Relaxed structures: Cu2AsCl

Films of Cu2AsCl with (11-20) faces were cut to different thicknesses. Each has the bulk's composition, and bare surfaces. Indices refer to the conventional cell of the ordered crystal (P3m1). The in-plane lattice was held at the bulk's, and all atoms relaxed.

Cu2AsCl (P3m1), relaxed in r2SCAN (VASP):
{"group": "P3m1", "cell": {"a": 3.388, "c": 6.878}, "sites": [["As", "1a", 0, 0, 0.4553], ["Cl", "1c", "2/3", "1/3", 0.9975], ["Cu", "1b", "1/3", "2/3", 0.2265], ["Cu", "1c", "2/3", "1/3", 0.6693]]}

The (11-20) surface of Cu2AsCl (P3m1), 5.0 Å film, relaxed in r2SCAN (VASP):
12
Lattice="6.8773 0 0 0 5.8689 0 0 0 16.3181" pbc="T T F"
Cl 0.034 5.057 6.185
As 4.016 2.936 6.821
Cu 2.115 4.38 6.826
Cu 5.305 0.803 6.882
As 3.392 0.148 8.159
Cl 0.085 2.099 8.159
Cu 2.215 2.203 8.159
Cu 5.44 4.41 8.159
Cu 5.305 0.803 9.436
As 4.016 2.936 9.497
Cu 2.115 4.38 9.492
Cl 0.034 5.057 10.133

The (11-20) surface of Cu2AsCl (P3m1), 5.0 Å film, relaxed in PBEsol (GPAW):
12
Lattice="6.934 0 0 0 5.7514 0 0 0 16.3181" pbc="T T F"
Cl 0.034 4.952 6.177
As 4.041 2.869 6.83
Cu 2.104 4.303 6.837
Cu 5.387 0.777 6.887
As 3.444 0.142 8.159
Cl 0.065 2.103 8.159
Cu 2.205 2.153 8.159
Cu 5.509 4.311 8.159
Cu 5.387 0.777 9.431
As 4.041 2.869 9.488
Cu 2.104 4.303 9.481
Cl 0.034 4.952 10.141

The (11-20) surface of Cu2AsCl (P3m1), 6.6 Å film, relaxed in r2SCAN (VASP):
16
Lattice="6.8773 0 0 0 5.8689 0 0 0 17.9772" pbc="T T F"
Cl 0.163 5.074 5.39
Cu 1.989 5.074 6.562
Cu 5.382 5.074 6.842
As 3.613 0.758 7.34
As 3.613 3.522 7.34
Cl 0.16 2.14 8.076
Cu 5.413 0.672 8.989
Cu 2.382 2.14 8.972
Cu 5.413 3.607 8.989
Cu 2.382 5.074 9.005
Cl 0.16 5.074 9.901
As 3.613 0.587 10.637
As 3.613 3.692 10.637
Cu 5.382 2.14 11.135
Cu 1.989 2.14 11.416
Cl 0.163 2.14 12.587

The (11-20) surface of Cu2AsCl (P3m1), 6.6 Å film, relaxed in PBEsol (GPAW):
16
Lattice="6.934 0 0 0 5.7514 0 0 0 17.9772" pbc="T T F"
Cl 0.172 4.973 5.411
Cu 2.007 4.973 6.56
Cu 5.458 4.973 6.863
As 3.65 0.749 7.372
As 3.65 3.444 7.372
Cl 0.161 2.097 8.06
Cu 5.476 0.659 8.989
Cu 2.328 2.097 8.973
Cu 5.476 3.535 8.989
Cu 2.328 4.973 9.004
Cl 0.161 4.973 9.917
As 3.65 0.569 10.606
As 3.65 3.625 10.606
Cu 5.458 2.097 11.114
Cu 2.007 2.097 11.417
Cl 0.172 2.097 12.566

The (11-20) surface of Cu2AsCl (P3m1), 8.3 Å film, relaxed in r2SCAN (VASP):
20
Lattice="6.8773 0 0 0 5.8689 0 0 0 19.6363" pbc="T T F"
Cl 0.327 5.2 5.432
Cu 2.074 4.563 6.552
As 3.998 3.284 6.744
Cu 5.865 0.351 6.883
As 3.658 0.186 7.484
Cl 0.095 2.162 7.806
Cu 2.309 2.228 7.976
Cu 5.35 4.224 8.431
Cu 3.464 0.311 9.818
As 3.886 2.758 9.818
Cu 2.015 4.098 9.818
Cl 0.069 5.168 9.818
Cu 5.35 4.224 11.205
Cu 2.309 2.228 11.661
Cl 0.095 2.162 11.83
As 3.658 0.186 12.153
Cu 5.865 0.351 12.753
As 3.998 3.284 12.893
Cu 2.074 4.563 13.085
Cl 0.327 5.2 14.204

The (11-20) surface of Cu2AsCl (P3m1), 8.3 Å film, relaxed in PBEsol (GPAW):
20
Lattice="6.934 0 0 0 5.7514 0 0 0 19.6363" pbc="T T F"
Cl 0.351 5.09 5.611
Cu 2.084 4.348 6.718
As 4.048 3.061 6.825
Cu 5.89 0.442 6.94
As 3.664 0.216 7.471
Cl 0.078 2.206 7.871
Cu 2.276 2.145 8.126
Cu 5.401 4.197 8.447
Cu 3.565 0.286 9.818
As 3.971 2.723 9.818
Cu 2.042 4.052 9.818
Cl 0.092 5.127 9.818
Cu 5.401 4.197 11.189
Cu 2.276 2.145 11.511
Cl 0.078 2.206 11.765
As 3.664 0.216 12.165
Cu 5.89 0.442 12.697
As 4.048 3.061 12.811
Cu 2.084 4.348 12.918
Cl 0.351 5.09 14.026

The (11-20) surface of Cu2AsCl (P3m1), 10.0 Å film, relaxed in r2SCAN (VASP):
24
Lattice="6.8773 0 0 0 5.8689 0 0 0 21.2954" pbc="T T F"
Cl 0.131 5.246 5.289
Cu 1.924 4.805 6.398
As 4.024 3.991 6.85
Cu 5.619 0.1 6.886
As 3.417 0.553 7.523
Cl 6.852 2.147 7.456
Cu 2.146 2.615 7.824
Cu 5.434 3.183 9.063
Cu 3.189 4.565 9.066
Cl 6.783 5.087 9.369
Cu 4.918 0.579 9.579
As 3.389 2.342 9.971
As 3.389 5.277 11.325
Cu 4.918 3.514 11.716
Cl 6.783 2.153 11.926
Cu 5.434 0.249 12.232
Cu 3.189 1.631 12.229
Cu 2.146 5.549 13.471
As 3.417 3.488 13.772
Cl 6.852 5.081 13.839
As 4.024 1.056 14.445
Cu 5.619 3.034 14.409
Cu 1.924 1.871 14.897
Cl 0.131 2.311 16.007

The (11-20) surface of Cu2AsCl (P3m1), 10.0 Å film, relaxed in PBEsol (GPAW):
24
Lattice="6.934 0 0 0 5.7514 0 0 0 21.2954" pbc="T T F"
Cl 0.165 5.085 5.445
Cu 1.971 4.764 6.571
As 4.085 3.845 6.875
Cu 5.768 5.742 7.124
As 3.538 0.626 7.52
Cl 6.897 2.112 7.526
Cu 2.124 2.543 7.838
Cu 5.384 3.187 9.007
Cu 3.138 4.509 9.039
Cl 6.85 5.001 9.43
Cu 4.947 0.556 9.631
As 3.356 2.29 9.985
As 3.356 5.165 11.31
Cu 4.947 3.432 11.665
Cl 6.85 2.125 11.865
Cu 5.384 0.312 12.288
Cu 3.138 1.634 12.256
Cu 2.124 5.419 13.457
As 3.538 3.501 13.776
Cl 6.897 4.987 13.769
Cu 5.768 2.866 14.171
As 4.085 0.969 14.421
Cu 1.971 1.888 14.724
Cl 0.165 2.21 15.851
